Relaxed structures from a DFT study of these cases:
- a 2-atom Ag cluster on TiN(111), with a full layer of NH in the places of the next N
- a single Ag adatom on TiN(111), with a full layer of NH in the places of the next N
- a 3-atom Ag cluster on TiN(111), with a full layer of NH in the places of the next N
- a 4-atom Ag cluster on TiN(111), with a full layer of NH in the places of the next N
- a 5-atom Ag cluster on TiN(111), with a full layer of NH in the places of the next N
- a 6-atom Ag cluster on TiN(111), with a full layer of NH in the places of the next N

They can include metastable forms and reference structures, such as a clean host or a free molecule. Learned potentials proposed many of the starting structures, and made any amorphous part.

A slab (Ag4H12N48O12Ti48), relaxed in PBEsol with the first 48 atoms held:
124
Lattice="10.3475 0 0 -5.1737 8.9612 0 0 0 28.9" pbc="T T F"
O 1.725 0 2
O 6.898 0 2
O -0.862 1.494 2
O 4.311 1.494 2
O 1.725 2.987 2
O 6.898 2.987 2
O -0.862 4.481 2
O 4.311 4.481 2
O -3.449 5.974 2
O 1.725 5.974 2
O -0.862 7.468 2
O 4.311 7.468 2
Ti 3.449 0 2.95
Ti 8.623 0 2.95
Ti 0.862 1.494 2.95
Ti 6.036 1.494 2.95
Ti -1.725 2.987 2.95
Ti 3.449 2.987 2.95
Ti 0.862 4.481 2.95
Ti 6.036 4.481 2.95
Ti -1.725 5.974 2.95
Ti 3.449 5.974 2.95
Ti -4.312 7.468 2.95
Ti 0.862 7.468 2.95
N 0 0 4.17
N 5.174 0 4.17
N 2.587 1.494 4.17
N 7.761 1.494 4.17
N 0 2.987 4.17
N 5.174 2.987 4.17
N -2.587 4.481 4.17
N 2.587 4.481 4.17
N 0 5.974 4.17
N 5.174 5.974 4.17
N -2.587 7.468 4.17
N 2.587 7.468 4.17
Ti 1.725 0 5.389
Ti 6.898 0 5.389
Ti -0.862 1.494 5.389
Ti 4.311 1.494 5.389
Ti 1.725 2.987 5.389
Ti 6.898 2.987 5.389
Ti -0.862 4.481 5.389
Ti 4.311 4.481 5.389
Ti -3.449 5.974 5.389
Ti 1.725 5.974 5.389
Ti -0.862 7.468 5.389
Ti 4.311 7.468 5.389
N 3.452 0.001 6.59
N 8.622 0.001 6.596
N 0.862 1.493 6.593
N 6.039 1.493 6.594
N 3.45 2.987 6.591
N 8.623 2.984 6.594
N 0.861 4.479 6.593
N 6.035 4.482 6.588
N -1.724 5.973 6.589
N 3.446 5.977 6.592
N -4.314 7.471 6.591
N 0.864 7.467 6.594
Ti 5.175 0 7.805
Ti 10.342 0.003 7.809
Ti 2.594 1.492 7.799
Ti 7.765 1.488 7.814
Ti -0.001 2.983 7.81
Ti 5.176 2.993 7.794
Ti 2.584 4.48 7.798
Ti 7.756 4.482 7.793
Ti -0.003 5.969 7.797
Ti 5.171 5.973 7.795
Ti -2.582 7.471 7.789
Ti 2.586 7.471 7.811
N 1.729 0.002 9.004
N 4.308 1.489 9.012
N 9.48 1.49 9.032
N 1.726 2.989 9.012
N 6.898 2.988 9.008
N -0.86 4.482 9.01
N 4.312 4.479 9.009
N -3.449 5.971 8.997
N 1.726 5.971 9.013
N -0.864 7.468 9.011
N 4.3 7.479 9.021
N 1.735 8.96 9.027
Ti 0.86 1.505 10.224
Ti 6.015 1.482 10.208
Ti -1.713 3.004 10.222
Ti 3.448 2.979 10.226
Ti 0.873 4.49 10.247
Ti 6.037 4.473 10.235
Ti -1.726 5.972 10.22
Ti 3.47 5.971 10.231
Ti 6.036 7.448 10.191
Ti 0.861 7.471 10.225
Ti 8.624 0.008 10.294
Ti -1.741 8.944 10.255
N 0.029 0 11.33
N 2.583 1.49 11.304
N 0.008 2.999 11.298
N 5.178 2.979 11.302
N 2.593 4.481 11.303
N 7.757 4.482 11.304
N 0.002 5.976 11.3
N 5.183 5.969 11.289
N 2.58 7.449 11.325
N -2.599 7.46 11.298
N -0.008 8.957 11.298
N 7.748 1.519 11.362
H 7.396 1.961 12.229
H 2.585 1.49 12.328
H -0.023 2.965 12.322
H 5.143 3.033 12.325
H 2.627 4.477 12.326
H -2.647 4.594 12.333
H -0.055 5.989 12.323
H 5.297 6.031 12.322
H 2.5 7.231 12.328
H -2.686 7.346 12.326
H -4.727 8.771 12.261
H 0.015 8.958 12.322
Ag 8.696 0.29 13.12
Ag -3.381 5.971 14.316
Ag 5.056 7.66 14.657
Ag 8.382 0.307 15.683

A slab (Ag5H12N48O12Ti48), relaxed in r2SCAN+rVV10 with the first 48 atoms held:
125
Lattice="10.3475 0 0 -5.1737 8.9612 0 0 0 28.9" pbc="T T F"
O 1.725 0 2
O 6.898 0 2
O -0.862 1.494 2
O 4.311 1.494 2
O 1.725 2.987 2
O 6.898 2.987 2
O -0.862 4.481 2
O 4.311 4.481 2
O -3.449 5.974 2
O 1.725 5.974 2
O -0.862 7.468 2
O 4.311 7.468 2
Ti 3.449 0 2.95
Ti 8.623 0 2.95
Ti 0.862 1.494 2.95
Ti 6.036 1.494 2.95
Ti -1.725 2.987 2.95
Ti 3.449 2.987 2.95
Ti 0.862 4.481 2.95
Ti 6.036 4.481 2.95
Ti -1.725 5.974 2.95
Ti 3.449 5.974 2.95
Ti -4.312 7.468 2.95
Ti 0.862 7.468 2.95
N 0 0 4.17
N 5.174 0 4.17
N 2.587 1.494 4.17
N 7.761 1.494 4.17
N 0 2.987 4.17
N 5.174 2.987 4.17
N -2.587 4.481 4.17
N 2.587 4.481 4.17
N 0 5.974 4.17
N 5.174 5.974 4.17
N -2.587 7.468 4.17
N 2.587 7.468 4.17
Ti 1.725 0 5.389
Ti 6.898 0 5.389
Ti -0.862 1.494 5.389
Ti 4.311 1.494 5.389
Ti 1.725 2.987 5.389
Ti 6.898 2.987 5.389
Ti -0.862 4.481 5.389
Ti 4.311 4.481 5.389
Ti -3.449 5.974 5.389
Ti 1.725 5.974 5.389
Ti -0.862 7.468 5.389
Ti 4.311 7.468 5.389
N 8.623 0.002 6.605
N 0.862 1.494 6.605
N 6.036 1.493 6.606
N 3.449 2.986 6.603
N 8.621 2.987 6.606
N 0.862 4.481 6.603
N 6.036 4.481 6.605
N -1.725 5.974 6.606
N 3.45 5.976 6.604
N -4.31 7.469 6.605
N 0.863 7.468 6.605
N -1.723 8.96 6.606
Ti 2.589 1.491 7.816
Ti 7.76 1.492 7.822
Ti -0.003 2.988 7.816
Ti 5.174 2.987 7.818
Ti 2.586 4.48 7.809
Ti 7.757 4.48 7.823
Ti -0.001 5.974 7.818
Ti 5.177 5.977 7.817
Ti -2.587 7.466 7.822
Ti 2.588 7.472 7.817
Ti 0.001 8.958 7.823
Ti 5.173 8.96 7.821
N 6.898 0.001 9.05
N 4.312 1.493 9.043
N 9.485 1.491 9.045
N 1.723 2.985 9.036
N 6.899 2.987 9.048
N -0.864 4.481 9.043
N 4.315 4.48 9.035
N -3.448 5.974 9.05
N 1.722 5.977 9.035
N -0.862 7.469 9.048
N 4.314 7.471 9.041
N -3.451 8.96 9.044
Ti 3.447 0.006 10.288
Ti 0.862 1.494 10.288
Ti 6.036 1.501 10.288
Ti -1.718 2.988 10.287
Ti 3.447 2.989 10.275
Ti 0.866 4.48 10.275
Ti 6.036 4.485 10.294
Ti -1.718 5.977 10.288
Ti 3.448 5.973 10.254
Ti 0.866 7.47 10.293
Ti 6.033 7.462 10.293
Ti 3.446 8.956 10.293
N 5.171 0.004 11.349
N 2.585 1.495 11.334
N 7.762 1.496 11.349
N 0.002 2.986 11.334
N 5.17 2.991 11.339
N -2.582 4.48 11.349
N 2.587 4.481 11.317
N 0.005 5.973 11.339
N 5.165 5.971 11.344
N -2.586 7.47 11.348
N 2.588 7.459 11.344
N 5.173 8.96 11.35
H 2.621 4.539 12.342
H 0.01 0.016 12.367
H 5.159 0.003 12.369
H 2.603 1.536 12.363
H 7.772 1.505 12.365
H 0.029 3.022 12.363
H 5.099 2.997 12.362
H -2.577 4.469 12.369
H 0.046 5.916 12.362
H 5.071 5.965 12.365
H 2.629 7.375 12.365
H -2.584 7.483 12.365
Ag 4.106 1.823 14.417
Ag 1.816 3.14 14.441
Ag -0.47 4.466 14.417
Ag 4.176 4.551 14.405
Ag 1.858 5.889 14.405

A slab (Ag5H12N48O12Ti48), relaxed in r2SCAN+rVV10 with the first 48 atoms held:
125
Lattice="10.3475 0 0 -5.1737 8.9612 0 0 0 28.9" pbc="T T F"
O 1.725 0 2
O 6.898 0 2
O -0.862 1.494 2
O 4.311 1.494 2
O 1.725 2.987 2
O 6.898 2.987 2
O -0.862 4.481 2
O 4.311 4.481 2
O -3.449 5.974 2
O 1.725 5.974 2
O -0.862 7.468 2
O 4.311 7.468 2
Ti 3.449 0 2.95
Ti 8.623 0 2.95
Ti 0.862 1.494 2.95
Ti 6.036 1.494 2.95
Ti -1.725 2.987 2.95
Ti 3.449 2.987 2.95
Ti 0.862 4.481 2.95
Ti 6.036 4.481 2.95
Ti -1.725 5.974 2.95
Ti 3.449 5.974 2.95
Ti -4.312 7.468 2.95
Ti 0.862 7.468 2.95
N 0 0 4.17
N 5.174 0 4.17
N 2.587 1.494 4.17
N 7.761 1.494 4.17
N 0 2.987 4.17
N 5.174 2.987 4.17
N -2.587 4.481 4.17
N 2.587 4.481 4.17
N 0 5.974 4.17
N 5.174 5.974 4.17
N -2.587 7.468 4.17
N 2.587 7.468 4.17
Ti 1.725 0 5.389
Ti 6.898 0 5.389
Ti -0.862 1.494 5.389
Ti 4.311 1.494 5.389
Ti 1.725 2.987 5.389
Ti 6.898 2.987 5.389
Ti -0.862 4.481 5.389
Ti 4.311 4.481 5.389
Ti -3.449 5.974 5.389
Ti 1.725 5.974 5.389
Ti -0.862 7.468 5.389
Ti 4.311 7.468 5.389
N 3.45 0 6.607
N 8.623 -0.001 6.606
N 0.863 1.492 6.606
N 6.036 1.494 6.606
N -1.724 2.986 6.604
N 3.448 2.987 6.606
N 0.863 4.48 6.606
N 6.035 4.48 6.604
N -1.724 5.975 6.603
N 3.448 5.974 6.606
N -4.312 7.468 6.606
N 0.862 7.469 6.606
Ti 0 0 7.824
Ti 5.175 0.001 7.821
Ti 2.586 1.493 7.822
Ti 7.761 1.49 7.818
Ti 0 2.983 7.816
Ti 5.17 2.986 7.818
Ti -2.587 4.481 7.812
Ti 2.587 4.48 7.824
Ti 0 5.975 7.817
Ti 5.17 5.972 7.817
Ti -2.586 7.468 7.817
Ti 2.587 7.467 7.822
N 1.725 0.002 9.046
N 4.311 1.493 9.047
N 9.486 1.49 9.045
N 1.728 2.986 9.047
N 6.897 2.984 9.034
N -0.861 4.481 9.036
N 4.309 4.479 9.046
N -3.449 5.975 9.037
N 1.727 5.975 9.045
N -0.862 7.468 9.044
N 4.309 7.47 9.048
N 1.725 8.96 9.047
Ti 8.62 0.008 10.302
Ti 0.862 1.498 10.289
Ti 6.038 1.497 10.288
Ti -1.724 2.989 10.265
Ti 3.458 2.989 10.302
Ti 0.863 4.483 10.278
Ti 6.038 4.483 10.266
Ti -1.725 5.973 10.284
Ti 3.453 5.976 10.29
Ti -4.31 7.469 10.28
Ti 0.861 7.465 10.287
Ti -1.727 8.96 10.289
N 5.173 -0.001 11.345
N 7.758 1.502 11.346
N -0.002 2.988 11.33
N 5.182 2.989 11.346
N -2.586 4.48 11.321
N -0.002 5.971 11.336
N 5.176 5.973 11.333
N -2.587 7.465 11.335
N 2.586 1.493 11.353
N 2.584 4.482 11.351
N 2.586 7.467 11.352
N -5.172 8.96 11.351
H 7.728 4.418 12.345
H 2.578 1.482 12.369
H 7.726 1.584 12.37
H -0.045 3.038 12.354
H 5.266 2.999 12.37
H 2.562 4.491 12.37
H -0.021 5.93 12.363
H 5.239 5.954 12.356
H -2.603 7.419 12.362
H 2.574 7.455 12.368
H -5.157 8.951 12.37
H -0.003 8.953 12.362
Ag 8.508 2.964 14.384
Ag 6.194 4.306 14.394
Ag 0.495 4.379 14.421
Ag -1.786 5.715 14.45
Ag 6.271 7.032 14.433

A slab (Ag5H12N48O12Ti48), relaxed in r2SCAN+rVV10 with the first 48 atoms held:
125
Lattice="10.3475 0 0 -5.1737 8.9612 0 0 0 28.9" pbc="T T F"
O 1.725 0 2
O 6.898 0 2
O -0.862 1.494 2
O 4.311 1.494 2
O 1.725 2.987 2
O 6.898 2.987 2
O -0.862 4.481 2
O 4.311 4.481 2
O -3.449 5.974 2
O 1.725 5.974 2
O -0.862 7.468 2
O 4.311 7.468 2
Ti 3.449 0 2.95
Ti 8.623 0 2.95
Ti 0.862 1.494 2.95
Ti 6.036 1.494 2.95
Ti -1.725 2.987 2.95
Ti 3.449 2.987 2.95
Ti 0.862 4.481 2.95
Ti 6.036 4.481 2.95
Ti -1.725 5.974 2.95
Ti 3.449 5.974 2.95
Ti -4.312 7.468 2.95
Ti 0.862 7.468 2.95
N 0 0 4.17
N 5.174 0 4.17
N 2.587 1.494 4.17
N 7.761 1.494 4.17
N 0 2.987 4.17
N 5.174 2.987 4.17
N -2.587 4.481 4.17
N 2.587 4.481 4.17
N 0 5.974 4.17
N 5.174 5.974 4.17
N -2.587 7.468 4.17
N 2.587 7.468 4.17
Ti 1.725 0 5.389
Ti 6.898 0 5.389
Ti -0.862 1.494 5.389
Ti 4.311 1.494 5.389
Ti 1.725 2.987 5.389
Ti 6.898 2.987 5.389
Ti -0.862 4.481 5.389
Ti 4.311 4.481 5.389
Ti -3.449 5.974 5.389
Ti 1.725 5.974 5.389
Ti -0.862 7.468 5.389
Ti 4.311 7.468 5.389
N 8.621 -0.001 6.604
N 0.859 1.495 6.604
N 6.035 1.495 6.601
N -1.725 2.989 6.608
N 3.449 2.99 6.604
N 0.863 4.481 6.611
N 6.04 4.483 6.608
N -1.722 5.973 6.61
N 3.451 5.973 6.607
N -4.311 7.466 6.606
N 0.862 7.465 6.608
N -1.726 8.96 6.602
Ti 5.169 0.009 7.813
Ti 2.583 1.491 7.811
Ti 7.75 1.489 7.82
Ti -0.006 2.988 7.838
Ti 5.175 2.987 7.821
Ti -2.575 4.484 7.843
Ti 2.598 4.487 7.837
Ti 5.172 5.976 7.831
Ti -2.586 7.471 7.825
Ti 2.593 7.461 7.827
Ti 5.172 8.959 7.82
Ti -0.003 5.967 7.85
N 1.727 0 9.04
N 6.897 0.005 9.034
N 4.314 1.492 9.039
N 9.483 1.494 9.039
N 1.726 2.987 9.035
N 6.901 2.983 9.044
N -3.44 5.979 9.049
N -0.873 7.465 9.044
N -0.867 4.483 9.077
N 4.307 4.492 9.055
N 1.736 5.97 9.056
N 4.307 7.457 9.057
Ti 8.647 0.017 10.249
Ti 3.459 2.974 10.241
Ti 6.007 4.477 10.23
Ti 0.866 7.49 10.209
Ti 0.885 1.48 10.256
Ti 6.048 1.5 10.29
Ti -1.718 2.984 10.283
Ti 0.856 4.485 10.27
Ti -1.74 5.979 10.325
Ti 3.44 5.979 10.334
Ti -4.312 7.469 10.263
Ti -1.713 8.955 10.269
N 0.007 0.008 11.341
N 2.591 1.499 11.345
N 5.179 2.986 11.343
N 0.008 8.959 11.343
N 7.765 1.487 11.361
N 0.018 2.967 11.358
N 2.571 4.451 11.39
N 7.74 4.469 11.397
N 0.012 5.995 11.373
N 5.185 5.973 11.385
N -2.593 7.475 11.368
N 2.564 7.496 11.381
H 0.378 6.412 12.235
H 0.14 2.683 12.329
H 2.402 3.973 12.277
H 7.245 4.333 12.28
H 2.435 7.962 12.279
H 5.17 0.003 12.359
H 2.614 1.45 12.359
H 7.785 1.524 12.376
H 5.112 2.999 12.357
H 5.483 5.999 12.36
H -2.595 7.514 12.383
H 5.168 8.938 12.357
Ag -0.927 4.706 13.103
Ag 3.191 5.938 13.188
Ag 1.13 5.189 14.805
Ag -1.159 4.072 15.611
Ag 3.452 6.103 15.766

A slab (Ag5H12N48O12Ti48), relaxed in r2SCAN+rVV10 with the first 48 atoms held:
125
Lattice="10.3475 0 0 -5.1737 8.9612 0 0 0 28.9" pbc="T T F"
O 1.725 0 2
O 6.898 0 2
O -0.862 1.494 2
O 4.311 1.494 2
O 1.725 2.987 2
O 6.898 2.987 2
O -0.862 4.481 2
O 4.311 4.481 2
O -3.449 5.974 2
O 1.725 5.974 2
O -0.862 7.468 2
O 4.311 7.468 2
Ti 3.449 0 2.95
Ti 8.623 0 2.95
Ti 0.862 1.494 2.95
Ti 6.036 1.494 2.95
Ti -1.725 2.987 2.95
Ti 3.449 2.987 2.95
Ti 0.862 4.481 2.95
Ti 6.036 4.481 2.95
Ti -1.725 5.974 2.95
Ti 3.449 5.974 2.95
Ti -4.312 7.468 2.95
Ti 0.862 7.468 2.95
N 0 0 4.17
N 5.174 0 4.17
N 2.587 1.494 4.17
N 7.761 1.494 4.17
N 0 2.987 4.17
N 5.174 2.987 4.17
N -2.587 4.481 4.17
N 2.587 4.481 4.17
N 0 5.974 4.17
N 5.174 5.974 4.17
N -2.587 7.468 4.17
N 2.587 7.468 4.17
Ti 1.725 0 5.389
Ti 6.898 0 5.389
Ti -0.862 1.494 5.389
Ti 4.311 1.494 5.389
Ti 1.725 2.987 5.389
Ti 6.898 2.987 5.389
Ti -0.862 4.481 5.389
Ti 4.311 4.481 5.389
Ti -3.449 5.974 5.389
Ti 1.725 5.974 5.389
Ti -0.862 7.468 5.389
Ti 4.311 7.468 5.389
N 3.449 0.003 6.606
N 8.624 0 6.611
N 0.862 1.493 6.612
N 6.04 1.493 6.606
N -1.722 2.985 6.61
N 3.45 2.986 6.606
N 0.861 4.476 6.608
N 6.035 4.483 6.602
N -1.726 5.975 6.602
N 3.447 5.975 6.607
N -4.315 7.473 6.609
N 0.863 7.465 6.606
Ti 10.342 0.007 7.848
Ti 2.589 1.495 7.833
Ti 7.765 1.487 7.84
Ti 0.003 2.979 7.846
Ti 5.182 2.991 7.817
Ti 2.585 4.476 7.827
Ti 7.755 4.488 7.819
Ti -0.008 5.971 7.819
Ti 5.17 5.973 7.818
Ti -2.585 7.47 7.817
Ti 2.585 7.467 7.832
Ti 0.004 8.96 7.819
N 4.314 1.493 9.035
N 6.896 2.989 9.037
N -0.862 4.485 9.037
N 4.316 4.481 9.042
N 1.724 5.974 9.039
N 6.898 5.972 9.041
N -0.865 7.464 9.04
N 1.72 0.013 9.053
N -0.856 1.484 9.073
N 1.723 2.983 9.061
N 4.301 7.478 9.055
N 1.73 8.959 9.056
Ti 8.621 2.984 10.22
Ti -4.3 7.447 10.239
Ti 8.614 0.006 10.328
Ti 0.864 1.503 10.326
Ti 6.005 1.477 10.251
Ti 3.446 2.994 10.261
Ti 0.887 4.499 10.264
Ti 6.038 4.466 10.281
Ti -1.718 5.959 10.279
Ti 3.466 5.978 10.272
Ti 0.858 7.471 10.262
Ti -1.732 8.941 10.261
N 2.602 4.492 11.345
N 5.183 5.972 11.346
N -2.588 7.461 11.343
N -0.014 8.958 11.344
N 2.616 1.493 11.37
N 7.739 1.526 11.405
N -0.005 3.026 11.407
N 5.178 2.978 11.354
N -2.578 4.467 11.352
N 0.002 5.97 11.352
N 2.578 7.449 11.369
N -5.156 8.941 11.387
H 7.354 2.036 12.203
H -0.441 3.491 12.207
H 2.958 1.388 12.327
H -4.879 8.572 12.299
H 5.106 2.994 12.368
H 2.585 4.461 12.361
H 7.714 4.514 12.366
H 0.003 6.013 12.367
H 5.144 5.983 12.361
H 2.479 7.224 12.36
H -2.574 7.462 12.359
H 0.029 8.945 12.36
Ag 8.552 0.355 13.229
Ag 0.849 1.884 13.236
Ag -0.081 0.415 15.305
Ag 2.344 1.506 15.37
Ag 2.887 7.889 15.384

A slab (Ag5H12N48O12Ti48), relaxed in RPBE with the first 48 atoms held:
125
Lattice="10.3475 0 0 -5.1737 8.9612 0 0 0 28.9" pbc="T T F"
O 1.725 0 2
O 6.898 0 2
O -0.862 1.494 2
O 4.311 1.494 2
O 1.725 2.987 2
O 6.898 2.987 2
O -0.862 4.481 2
O 4.311 4.481 2
O -3.449 5.974 2
O 1.725 5.974 2
O -0.862 7.468 2
O 4.311 7.468 2
Ti 3.449 0 2.95
Ti 8.623 0 2.95
Ti 0.862 1.494 2.95
Ti 6.036 1.494 2.95
Ti -1.725 2.987 2.95
Ti 3.449 2.987 2.95
Ti 0.862 4.481 2.95
Ti 6.036 4.481 2.95
Ti -1.725 5.974 2.95
Ti 3.449 5.974 2.95
Ti -4.312 7.468 2.95
Ti 0.862 7.468 2.95
N 0 0 4.17
N 5.174 0 4.17
N 2.587 1.494 4.17
N 7.761 1.494 4.17
N 0 2.987 4.17
N 5.174 2.987 4.17
N -2.587 4.481 4.17
N 2.587 4.481 4.17
N 0 5.974 4.17
N 5.174 5.974 4.17
N -2.587 7.468 4.17
N 2.587 7.468 4.17
Ti 1.725 0 5.389
Ti 6.898 0 5.389
Ti -0.862 1.494 5.389
Ti 4.311 1.494 5.389
Ti 1.725 2.987 5.389
Ti 6.898 2.987 5.389
Ti -0.862 4.481 5.389
Ti 4.311 4.481 5.389
Ti -3.449 5.974 5.389
Ti 1.725 5.974 5.389
Ti -0.862 7.468 5.389
Ti 4.311 7.468 5.389
N 3.449 -0.001 6.64
N 8.623 0 6.639
N 0.862 1.493 6.639
N 6.036 1.493 6.64
N -1.725 2.987 6.64
N 3.449 2.987 6.637
N 0.862 4.48 6.637
N 6.036 4.481 6.639
N -1.725 5.974 6.64
N 3.45 5.975 6.637
N -4.311 7.468 6.639
N 0.862 7.468 6.639
Ti 0 0 7.882
Ti 2.587 1.494 7.878
Ti 7.76 1.493 7.88
Ti 0 2.987 7.878
Ti 5.173 2.987 7.877
Ti 2.586 4.48 7.871
Ti 7.758 4.48 7.881
Ti 0 5.973 7.877
Ti 5.174 5.975 7.877
Ti -2.587 7.466 7.88
Ti 2.587 7.468 7.877
Ti 0.001 8.959 7.881
N 1.724 0 9.122
N 6.898 0 9.124
N -0.862 1.493 9.122
N 4.311 1.494 9.119
N 1.724 2.986 9.118
N 6.898 2.987 9.123
N -0.862 4.481 9.119
N 4.312 4.48 9.116
N -3.449 5.974 9.124
N 1.724 5.974 9.116
N -0.862 7.468 9.122
N 4.312 7.469 9.119
Ti 3.445 0.006 10.378
Ti 0.862 1.494 10.387
Ti 6.035 1.5 10.379
Ti -1.718 2.987 10.378
Ti 3.447 2.993 10.37
Ti 0.869 4.482 10.37
Ti 6.039 4.482 10.384
Ti -1.718 5.976 10.379
Ti 3.448 5.972 10.358
Ti 0.862 7.471 10.384
Ti 6.034 7.462 10.383
Ti 3.445 8.956 10.383
N 5.171 0.003 11.467
N 2.586 1.494 11.466
N 7.761 1.494 11.467
N 0 2.986 11.466
N 5.173 2.989 11.467
N -2.583 4.48 11.467
N 2.588 4.483 11.459
N 0.002 5.974 11.467
N 5.172 5.972 11.467
N -2.586 7.468 11.467
N 2.586 7.466 11.467
N 5.173 8.959 11.471
H 0 0.001 12.492
H 5.161 0.013 12.489
H 2.605 1.522 12.49
H 7.764 1.499 12.488
H 0.016 3.017 12.49
H 5.13 2.991 12.489
H -2.57 4.476 12.489
H 2.6 4.504 12.482
H 0.025 5.938 12.489
H 5.117 5.958 12.489
H 2.601 7.411 12.489
H -2.584 7.474 12.488
Ag 4.239 4.58 15.334
Ag 1.85 5.958 15.334
Ag 1.807 3.124 15.394
Ag 4.161 1.77 15.452
Ag -0.543 4.483 15.453

A slab (Ag5H12N48O12Ti48), relaxed in PBEsol with the first 48 atoms held:
125
Lattice="10.3475 0 0 -5.1737 8.9612 0 0 0 28.9" pbc="T T F"
O 1.725 0 2
O 6.898 0 2
O -0.862 1.494 2
O 4.311 1.494 2
O 1.725 2.987 2
O 6.898 2.987 2
O -0.862 4.481 2
O 4.311 4.481 2
O -3.449 5.974 2
O 1.725 5.974 2
O -0.862 7.468 2
O 4.311 7.468 2
Ti 3.449 0 2.95
Ti 8.623 0 2.95
Ti 0.862 1.494 2.95
Ti 6.036 1.494 2.95
Ti -1.725 2.987 2.95
Ti 3.449 2.987 2.95
Ti 0.862 4.481 2.95
Ti 6.036 4.481 2.95
Ti -1.725 5.974 2.95
Ti 3.449 5.974 2.95
Ti -4.312 7.468 2.95
Ti 0.862 7.468 2.95
N 0 0 4.17
N 5.174 0 4.17
N 2.587 1.494 4.17
N 7.761 1.494 4.17
N 0 2.987 4.17
N 5.174 2.987 4.17
N -2.587 4.481 4.17
N 2.587 4.481 4.17
N 0 5.974 4.17
N 5.174 5.974 4.17
N -2.587 7.468 4.17
N 2.587 7.468 4.17
Ti 1.725 0 5.389
Ti 6.898 0 5.389
Ti -0.862 1.494 5.389
Ti 4.311 1.494 5.389
Ti 1.725 2.987 5.389
Ti 6.898 2.987 5.389
Ti -0.862 4.481 5.389
Ti 4.311 4.481 5.389
Ti -3.449 5.974 5.389
Ti 1.725 5.974 5.389
Ti -0.862 7.468 5.389
Ti 4.311 7.468 5.389
N 8.623 0.002 6.592
N 0.862 1.493 6.591
N 6.036 1.493 6.592
N 3.449 2.986 6.59
N 8.621 2.987 6.593
N 0.861 4.48 6.59
N 6.036 4.481 6.591
N -1.725 5.974 6.592
N 3.45 5.976 6.59
N -4.31 7.468 6.592
N 0.862 7.468 6.591
N -1.724 8.96 6.593
Ti 2.588 1.491 7.795
Ti 7.76 1.492 7.801
Ti -0.003 2.988 7.795
Ti 5.174 2.987 7.797
Ti 2.586 4.48 7.788
Ti 7.757 4.48 7.802
Ti -0.001 5.974 7.797
Ti 5.177 5.977 7.796
Ti -2.588 7.466 7.801
Ti 2.587 7.472 7.796
Ti 0.001 8.958 7.802
Ti 5.173 8.96 7.8
N 1.721 -0.001 9.013
N 6.897 0.001 9.018
N -0.861 1.49 9.013
N 4.312 1.494 9.01
N 1.723 2.985 9.004
N 6.9 2.988 9.016
N -0.863 4.481 9.01
N 4.315 4.48 9.003
N -3.448 5.974 9.018
N 1.722 5.977 9.003
N -0.863 7.469 9.016
N 4.313 7.471 9.009
Ti 3.446 0.007 10.241
Ti 0.863 1.494 10.245
Ti 6.035 1.502 10.243
Ti -1.716 2.988 10.241
Ti 3.447 2.99 10.23
Ti 0.867 4.481 10.23
Ti 6.036 4.484 10.249
Ti -1.717 5.977 10.243
Ti 3.448 5.972 10.209
Ti 0.865 7.47 10.249
Ti 6.032 7.461 10.247
Ti 3.445 8.955 10.248
N 5.17 0.005 11.305
N 2.586 1.495 11.293
N 7.762 1.496 11.303
N 0.001 2.987 11.293
N 5.17 2.991 11.297
N -2.581 4.48 11.305
N 2.587 4.481 11.275
N 0.005 5.973 11.297
N 5.165 5.97 11.301
N -2.586 7.47 11.303
N 2.587 7.459 11.301
N 5.172 8.959 11.306
H 0.009 0.016 12.331
H 5.153 0.012 12.333
H 2.613 1.55 12.333
H 7.772 1.505 12.328
H 0.035 3.038 12.333
H 5.083 2.996 12.331
H -2.567 4.468 12.333
H 2.623 4.541 12.313
H 0.053 5.901 12.331
H 5.059 5.952 12.332
H 2.625 7.358 12.332
H -2.583 7.483 12.328
Ag 4.101 1.839 14.396
Ag 1.821 3.15 14.414
Ag -0.454 4.469 14.396
Ag 4.171 4.557 14.374
Ag 1.865 5.889 14.375
